Relaxed structures from a DFT study of cyclo[C(CH2CH3)CH2CH2CHCH] adsorbed on Al/Co-terminated CoAl(110)

They can include metastable forms and reference structures, such as a clean host or a free molecule. Learned potentials proposed many of the starting structures, and made any amorphous part.

A slab (Al32C7Co32H11), relaxed in rev-vdW-DF2 with the first 32 atoms held:
82
Lattice="9.8332 0 0 -3.2777 9.2708 0 0 0 25" pbc="T T F"
Al 0 0 6
Co 2.458 0 6
Al 4.917 0 6
Co 7.375 0 6
Co -0.819 2.318 6
Al 1.639 2.318 6
Co 4.097 2.318 6
Al 6.555 2.318 6
Al -1.639 4.635 6
Co 0.819 4.635 6
Al 3.278 4.635 6
Co 5.736 4.635 6
Co -2.458 6.953 6
Al 0 6.953 6
Co 2.458 6.953 6
Al 4.917 6.953 6
Co 0.819 1.159 8.007
Al 3.278 1.159 8.007
Co 5.736 1.159 8.007
Al 8.194 1.159 8.007
Al 0 3.477 8.007
Co 2.458 3.477 8.007
Al 4.917 3.477 8.007
Co 7.375 3.477 8.007
Co -0.819 5.794 8.007
Al 1.639 5.794 8.007
Co 4.097 5.794 8.007
Al 6.555 5.794 8.007
Al -1.639 8.112 8.007
Co 0.819 8.112 8.007
Al 3.278 8.112 8.007
Co 5.736 8.112 8.007
Co 2.446 0.007 9.99
Co -0.8 2.311 10.006
Co 4.088 2.326 9.989
Al 6.558 2.319 9.999
Co 0.83 4.623 10.002
Co 5.721 4.64 9.997
Al 8.179 4.646 10.014
Co 2.467 6.943 9.993
Al -0.003 6.953 9.998
Al 4.916 6.952 10.024
Co 7.369 6.965 9.991
Al 1.652 9.262 10.006
Co 4.108 9.268 9.989
Al 0.005 0.009 10.056
Al 1.641 2.322 10.062
Al 3.27 4.627 10.063
Co 5.752 1.179 11.922
Co 7.34 3.461 11.928
Co -0.817 5.834 11.928
Co 0.806 8.09 11.919
Al 3.339 1.115 12
Al -0.078 3.533 12.043
Co 4.099 5.808 11.983
Co 5.72 8.102 11.957
Co 0.852 1.194 12.127
Al 8.185 1.16 12.1
Al 4.9 3.471 12.107
Al 1.626 5.801 12.084
Al 6.576 5.788 12.118
Al -1.648 8.131 12.122
Al 3.255 8.133 12.118
Co 2.438 3.45 12.16
C 1.157 2.638 13.861
C 1.099 1.194 14.13
H 4.044 5.684 14.129
H 0.278 3.238 14.177
C 2.479 3.213 14.194
H 4.255 1.863 14.37
H -0.395 9.191 14.52
H 0.171 0.814 14.568
H 1.659 5.169 14.667
C 2.37 0.823 14.903
C 3.288 2.075 14.865
C 2.455 4.491 15.028
C 3.769 5.251 15.123
H 4.607 4.604 15.427
H 3.701 6.093 15.827
H 2.09 0.59 15.945
H 3.553 2.381 15.892
H 2.154 4.198 16.057

A slab (Al32C7Co32H11), relaxed in rev-vdW-DF2 with the first 32 atoms held:
82
Lattice="9.8332 0 0 -3.2777 9.2708 0 0 0 25" pbc="T T F"
Al 0 0 6
Co 2.458 0 6
Al 4.917 0 6
Co 7.375 0 6
Co -0.819 2.318 6
Al 1.639 2.318 6
Co 4.097 2.318 6
Al 6.555 2.318 6
Al -1.639 4.635 6
Co 0.819 4.635 6
Al 3.278 4.635 6
Co 5.736 4.635 6
Co -2.458 6.953 6
Al 0 6.953 6
Co 2.458 6.953 6
Al 4.917 6.953 6
Co 0.819 1.159 8.007
Al 3.278 1.159 8.007
Co 5.736 1.159 8.007
Al 8.194 1.159 8.007
Al 0 3.477 8.007
Co 2.458 3.477 8.007
Al 4.917 3.477 8.007
Co 7.375 3.477 8.007
Co -0.819 5.794 8.007
Al 1.639 5.794 8.007
Co 4.097 5.794 8.007
Al 6.555 5.794 8.007
Al -1.639 8.112 8.007
Co 0.819 8.112 8.007
Al 3.278 8.112 8.007
Co 5.736 8.112 8.007
Co 2.447 0.006 9.995
Co -0.802 2.311 10.005
Co 4.087 2.329 9.99
Al 6.556 2.32 9.996
Co 0.832 4.62 10.006
Co 5.725 4.637 9.994
Al 8.179 4.646 10.017
Co 2.463 6.946 9.989
Al -0.002 6.951 9.998
Al 4.917 6.953 10.013
Co 7.369 6.963 9.994
Al 1.652 9.263 10.008
Co 4.107 9.268 9.989
Al 0.005 0.009 10.065
Al 1.636 2.315 10.06
Al 3.272 4.63 10.06
Co 5.756 1.189 11.917
Co 7.337 3.453 11.93
Co -0.812 5.837 11.93
Co 0.798 8.087 11.919
Al 3.344 1.12 12
Al -0.08 3.534 12.045
Co 4.111 5.83 11.955
Co 5.706 8.084 11.957
Al 8.191 1.152 12.091
Co 2.439 3.439 12.128
Al 4.894 3.487 12.128
Al 1.642 5.806 12.095
Al 6.572 5.779 12.141
Al -1.664 8.13 12.12
Al 3.248 8.133 12.135
Co 0.85 1.199 12.162
C 1.2 2.698 13.861
C 2.522 3.28 14.135
H 3.115 0.18 14.181
C 1.156 1.255 14.188
H 0.32 3.296 14.177
H 8.86 1.101 14.573
H 2.541 4.293 14.551
H 4.37 2.155 14.67
C 2.54 0.91 14.79
C -0.024 0.79 15.045
C 3.305 2.246 14.95
H 6.505 8.958 15.068
H 2.424 0.402 15.761
H 3.287 2.563 16.009
C -0.007 1.352 16.475
H -0.016 2.453 16.47
H 0.876 1.026 17.044
H 8.936 1.013 17.025

A slab (Al32C7Co32H11), relaxed in rev-vdW-DF2 with the first 32 atoms held:
82
Lattice="9.8332 0 0 -3.2777 9.2708 0 0 0 25" pbc="T T F"
Al 0 0 6
Co 2.458 0 6
Al 4.917 0 6
Co 7.375 0 6
Co -0.819 2.318 6
Al 1.639 2.318 6
Co 4.097 2.318 6
Al 6.555 2.318 6
Al -1.639 4.635 6
Co 0.819 4.635 6
Al 3.278 4.635 6
Co 5.736 4.635 6
Co -2.458 6.953 6
Al 0 6.953 6
Co 2.458 6.953 6
Al 4.917 6.953 6
Co 0.819 1.159 8.007
Al 3.278 1.159 8.007
Co 5.736 1.159 8.007
Al 8.194 1.159 8.007
Al 0 3.477 8.007
Co 2.458 3.477 8.007
Al 4.917 3.477 8.007
Co 7.375 3.477 8.007
Co -0.819 5.794 8.007
Al 1.639 5.794 8.007
Co 4.097 5.794 8.007
Al 6.555 5.794 8.007
Al -1.639 8.112 8.007
Co 0.819 8.112 8.007
Al 3.278 8.112 8.007
Co 5.736 8.112 8.007
Al 0.005 0 10.004
Al 4.921 0.01 10.049
Co 7.352 0.019 10.03
Al 1.626 2.323 10.006
Co 4.112 2.307 10.009
Co 9 2.317 9.998
Co 0.813 4.642 9.984
Al 3.276 4.64 9.994
Co 5.746 4.622 9.992
Al 8.193 4.631 10.014
Al 4.929 6.946 10.007
Co -2.448 6.951 9.989
Al 0.006 6.958 10.028
Co 2.449 6.967 10.004
Co -0.802 9.259 10.005
Al 6.547 2.309 10.064
Co 0.808 1.148 11.934
Co 2.468 3.5 11.917
Co -0.822 5.783 11.932
Co 4.091 5.774 11.921
Co 5.751 8.127 11.926
Al 3.206 1.22 12.028
Co 7.388 3.483 11.976
Al 3.343 8.054 12.044
Al 8.225 1.152 12.106
Al 0.035 3.465 12.104
Al 4.902 3.503 12.066
Al 1.645 5.771 12.092
Al 6.54 5.818 12.105
Al -1.648 8.114 12.11
Co 0.865 8.148 12.061
Co 5.725 1.134 12.335
H 0.847 8.143 13.834
C 1.8 8.798 13.793
C 4.844 0.94 14.093
H 7.778 3.82 14.138
H 3.861 1.355 14.358
H 3.572 7.543 14.399
C 6.09 1.511 14.495
H 7.992 0.357 14.666
H 5.369 3.524 14.776
C 2.918 8.355 14.765
C 6.964 0.389 15.067
C 6.14 2.848 15.187
C 7.494 3.539 15.177
H 8.295 2.891 15.565
H 2.432 7.965 15.677
H 7.479 4.471 15.763
H 7.066 0.547 16.157
H 5.846 2.657 16.241

A slab (Al32C7Co32H11), relaxed in rev-vdW-DF2 with the first 32 atoms held:
82
Lattice="9.8332 0 0 -3.2777 9.2708 0 0 0 25" pbc="T T F"
Al 0 0 6
Co 2.458 0 6
Al 4.917 0 6
Co 7.375 0 6
Co -0.819 2.318 6
Al 1.639 2.318 6
Co 4.097 2.318 6
Al 6.555 2.318 6
Al -1.639 4.635 6
Co 0.819 4.635 6
Al 3.278 4.635 6
Co 5.736 4.635 6
Co -2.458 6.953 6
Al 0 6.953 6
Co 2.458 6.953 6
Al 4.917 6.953 6
Co 0.819 1.159 8.007
Al 3.278 1.159 8.007
Co 5.736 1.159 8.007
Al 8.194 1.159 8.007
Al 0 3.477 8.007
Co 2.458 3.477 8.007
Al 4.917 3.477 8.007
Co 7.375 3.477 8.007
Co -0.819 5.794 8.007
Al 1.639 5.794 8.007
Co 4.097 5.794 8.007
Al 6.555 5.794 8.007
Al -1.639 8.112 8.007
Co 0.819 8.112 8.007
Al 3.278 8.112 8.007
Co 5.736 8.112 8.007
Co 2.443 0.016 10
Co -0.8 2.299 10.018
Co 4.082 2.325 9.989
Al 6.54 2.326 10.003
Al -1.638 4.634 9.995
Co 0.828 4.627 9.992
Al 3.277 4.639 10.014
Co 5.727 4.645 9.978
Al 0.011 6.945 10.002
Co 2.468 6.949 9.982
Co 7.353 6.972 10.01
Al 1.64 9.269 9.992
Co 4.122 9.25 10.027
Al 0.007 0.007 10.084
Al 1.636 2.312 10.057
Al 4.92 6.96 10.053
Co 5.698 1.149 11.914
Co 7.378 3.492 11.915
Co -0.831 5.784 11.92
Co 0.837 8.123 11.911
Al 8.107 1.219 12.021
Co 2.469 3.509 11.971
Al 6.562 5.748 12.034
Co 4.076 5.781 11.95
Al -1.555 8.087 12.011
Al 3.296 1.149 12.079
Al -0.015 3.492 12.067
Al 4.938 3.469 12.114
Al 1.612 5.817 12.12
Al 3.228 8.095 12.091
Co 0.865 1.133 12.198
Co 5.724 8.199 12.233
H 6.173 7.295 13.567
C 8.798 0.192 13.942
C -0.032 1.293 14.033
H 2.469 3.408 14.004
H 7.798 0.395 14.348
C 1.268 0.74 14.284
H -0.346 2.268 14.418
H -1.461 7.832 14.442
C 6.178 8.198 14.379
H 3.346 1.126 14.763
C -2.222 8.567 14.773
C 2.307 3.004 15.035
C 2.342 1.486 15.063
H 5.609 7.655 15.149
H 1.349 3.412 15.389
H 3.115 3.427 15.65
H -2.154 8.577 15.879
H 2.24 1.165 16.12
